Relaxed structures: P-3m1 ZrS2(0001) on P63mc ZnO(0001)A

3 cells of ZrS2(0001) on 4 of ZnO(0001)A, with [01-10] along [11-20]; the film is strained by +1.5% and +1.5% in the plane and −0.7% along its normal. The learned potential PET-MAD placed the film on the substrate, for up to three pairs of terminations. DFT then relaxed up to 6 Å on each side of the interface, with the rest of the substrate held and the rest of the film rigid, and the same atoms of each slab alone.

The interface (36 O, 24 S, 36 Zn and 12 Zr atoms), relaxed in r2SCAN+rVV10:
108
Lattice="6.4641 0 0 -3.232 5.5981 0 0 0 57.6" pbc="T T F"
O 1.612 0.902 6.833
O -0.032 3.749 6.838
O 3.259 3.75 6.836
Zn -1.618 4.667 7.342
Zn 0.236 2.005 7.414
Zn 2.99 2.005 7.411
Zn 1.613 4.393 7.404
O 1.615 4.678 9.347
O -0.012 1.861 9.354
O 3.242 1.861 9.35
O -1.617 4.666 9.391
Zn 1.615 0.912 9.99
Zn 4.846 0.931 9.993
Zn -0.019 3.743 9.989
Zn 3.249 3.742 9.988
O 1.616 0.933 11.96
O 4.848 0.933 11.96
O 0 3.732 11.96
O 3.232 3.732 11.96
Zn 0 1.866 12.585
Zn 3.232 1.866 12.585
Zn -1.616 4.665 12.585
Zn 1.616 4.665 12.585
O 0 1.866 14.56
O 3.232 1.866 14.56
O -1.616 4.665 14.56
O 1.616 4.665 14.56
Zn 1.616 0.933 15.186
Zn 4.848 0.933 15.186
Zn 0 3.732 15.186
Zn 3.232 3.732 15.186
O 1.616 0.933 17.161
O 4.848 0.933 17.161
O 0 3.732 17.161
O 3.232 3.732 17.161
Zn 0 1.866 17.787
Zn 3.232 1.866 17.787
Zn -1.616 4.665 17.787
Zn 1.616 4.665 17.787
O 0 1.866 19.762
O 3.232 1.866 19.762
O -1.616 4.665 19.762
O 1.616 4.665 19.762
Zn 1.616 0.933 20.388
Zn 4.848 0.933 20.388
Zn 0 3.732 20.388
Zn 3.232 3.732 20.388
O 1.616 0.933 22.363
O 4.848 0.933 22.363
O 0 3.732 22.363
O 3.232 3.732 22.363
Zn 0 1.866 22.989
Zn 3.232 1.866 22.989
Zn -1.616 4.665 22.989
Zn 1.616 4.665 22.989
O 3.21 1.888 24.948
O -1.625 4.632 24.948
O 1.648 4.672 24.948
O 0 1.865 24.978
Zn 1.633 0.896 25.56
Zn 4.809 0.935 25.563
Zn 0.023 3.764 25.562
Zn 3.232 3.731 25.657
O 1.64 0.824 27.519
O 4.747 0.965 27.522
O 0.082 3.802 27.521
O 3.233 3.73 27.641
Zn 0.001 1.864 27.86
Zn 3.151 1.851 28.285
Zn -1.564 4.599 28.285
Zn 1.647 4.739 28.287
O 0.015 1.869 29.718
S 2.626 1.862 30.607
S -1.306 4.126 30.608
S 1.931 5.195 30.607
Zr 0.003 1.868 31.527
Zr 3.236 3.732 32.266
Zr 0.009 5.597 32.262
S 1.007 0.132 33.413
S 4.468 1.864 33.416
S 1.005 3.596 33.415
S 2.159 1.852 36.426
S -1.073 3.718 36.426
S 2.159 5.584 36.426
Zr 0.006 1.853 37.844
Zr 3.238 3.719 37.844
Zr 0.006 5.585 37.844
S 4.313 1.854 39.261
S 1.081 3.72 39.261
S -2.151 5.586 39.261
S 2.159 1.852 42.24
S -1.073 3.718 42.24
S 2.159 5.584 42.24
Zr 0.006 1.853 43.658
Zr 3.238 3.719 43.658
Zr 0.006 5.585 43.658
S 4.313 1.854 45.075
S 1.081 3.72 45.075
S -2.151 5.586 45.075
S 2.159 1.856 48
S -1.073 3.722 48
S 2.159 5.588 48
Zr 0.005 1.848 49.411
Zr 3.237 3.714 49.411
Zr 0.005 5.58 49.411
S 4.312 1.854 50.825
S 1.08 3.72 50.825
S -2.152 5.586 50.825

The strained slab of P-3m1 ZrS2(0001) alone (24 S and 12 Zr atoms), relaxed in r2SCAN+rVV10:
36
Lattice="6.4641 0 0 -3.232 5.5981 0 0 0 33.6" pbc="T T F"
S 2.156 1.849 6.724
S -1.076 3.715 6.724
S 2.156 5.581 6.724
Zr 0.004 1.848 8.138
Zr 3.236 3.714 8.138
Zr 0.004 5.58 8.138
S 4.313 1.851 9.55
S 1.081 3.717 9.55
S -2.151 5.583 9.55
S 2.159 1.842 12.477
S -1.073 3.708 12.477
S 2.159 5.574 12.477
Zr 0.006 1.843 13.895
Zr 3.238 3.709 13.895
Zr 0.006 5.575 13.895
S 4.313 1.843 15.312
S 1.081 3.709 15.312
S -2.151 5.576 15.312
S 2.159 1.842 18.291
S -1.073 3.708 18.291
S 2.159 5.574 18.291
Zr 0.006 1.843 19.709
Zr 3.238 3.709 19.709
Zr 0.006 5.575 19.709
S 4.313 1.843 21.127
S 1.081 3.709 21.127
S -2.151 5.576 21.127
S 2.16 1.845 24.052
S -1.072 3.711 24.052
S 2.16 5.577 24.052
Zr 0.005 1.838 25.462
Zr 3.237 3.704 25.462
Zr 0.005 5.57 25.462
S 4.313 1.844 26.876
S 1.08 3.71 26.876
S -2.152 5.576 26.876

The interface (36 O, 24 S, 36 Zn and 12 Zr atoms), relaxed in r2SCAN+rVV10:
108
Lattice="6.4641 0 0 -3.232 5.5981 0 0 0 60.48" pbc="T T F"
Zn -1.612 2.805 7.855
O 4.848 1.049 8.688
O -0.094 3.686 8.69
O 3.323 3.683 8.692
O 1.618 0.936 8.771
Zn 1.617 4.669 9.093
Zn 0.112 1.801 9.464
Zn 3.119 1.805 9.462
Zn -1.618 4.797 9.467
O 1.617 4.664 11.167
O -0.005 1.868 11.408
O 3.227 1.868 11.409
O -1.617 4.663 11.41
Zn 1.614 0.933 12.001
Zn 4.846 0.889 11.957
Zn 0.038 3.752 11.959
Zn 3.193 3.752 11.959
O 1.616 0.933 13.944
O 4.848 0.933 13.944
O 0 3.732 13.944
O 3.232 3.732 13.944
Zn 0 1.866 14.569
Zn 3.232 1.866 14.569
Zn -1.616 4.665 14.569
Zn 1.616 4.665 14.569
O 0 1.866 16.545
O 3.232 1.866 16.545
O -1.616 4.665 16.545
O 1.616 4.665 16.545
Zn 1.616 0.933 17.17
Zn 4.848 0.933 17.17
Zn 0 3.732 17.17
Zn 3.232 3.732 17.17
O 1.616 0.933 19.146
O 4.848 0.933 19.146
O 0 3.732 19.146
O 3.232 3.732 19.146
Zn 0 1.866 19.771
Zn 3.232 1.866 19.771
Zn -1.616 4.665 19.771
Zn 1.616 4.665 19.771
O 0 1.866 21.747
O 3.232 1.866 21.747
O -1.616 4.665 21.747
O 1.616 4.665 21.747
Zn 1.616 0.933 22.372
Zn 4.848 0.933 22.372
Zn 0 3.732 22.372
Zn 3.232 3.732 22.372
O 1.616 0.933 24.348
O 4.848 0.933 24.348
O 0 3.732 24.348
O 3.232 3.732 24.348
Zn 0 1.866 24.973
Zn 3.232 1.866 24.973
Zn -1.616 4.665 24.973
Zn 1.616 4.665 24.973
O 3.256 1.812 26.944
O 0.016 1.908 26.944
O -1.68 4.655 26.943
O 1.609 4.66 26.915
Zn 1.608 0.926 27.513
Zn 4.906 0.89 27.614
Zn 3.16 3.686 27.609
Zn -0.007 3.799 27.607
O 5.034 0.966 29.545
O 3.157 3.521 29.537
O -0.162 3.866 29.533
O 1.601 0.922 29.562
Zn 3.347 1.675 29.916
Zn 0.076 2.055 29.922
Zn -1.853 4.632 29.91
S 3.692 0.901 32.433
S 0.476 2.705 32.436
S 3.755 4.617 32.434
Zr 1.566 4.61 33.795
Zr 1.563 0.872 33.925
Zr 4.793 2.741 33.895
S 5.85 0.852 35.277
S 2.63 2.772 35.275
S -0.558 4.599 35.275
S 3.71 0.862 38.256
S 0.478 2.728 38.256
S 3.71 4.594 38.256
Zr 1.557 0.863 39.674
Zr 4.789 2.729 39.674
Zr 1.557 4.595 39.674
S 5.864 0.864 41.091
S 2.632 2.73 41.091
S -0.6 4.596 41.091
S 3.71 0.862 44.07
S 0.478 2.728 44.07
S 3.71 4.594 44.07
Zr 1.557 0.863 45.488
Zr 4.789 2.729 45.488
Zr 1.557 4.595 45.488
S 5.864 0.864 46.906
S 2.632 2.73 46.906
S -0.6 4.596 46.906
S 3.71 0.865 49.831
S 0.478 2.731 49.831
S 3.71 4.597 49.831
Zr 1.556 0.858 51.241
Zr 4.788 2.724 51.241
Zr 1.556 4.59 51.241
S 5.863 0.864 52.655
S 2.631 2.73 52.655
S -0.601 4.596 52.655
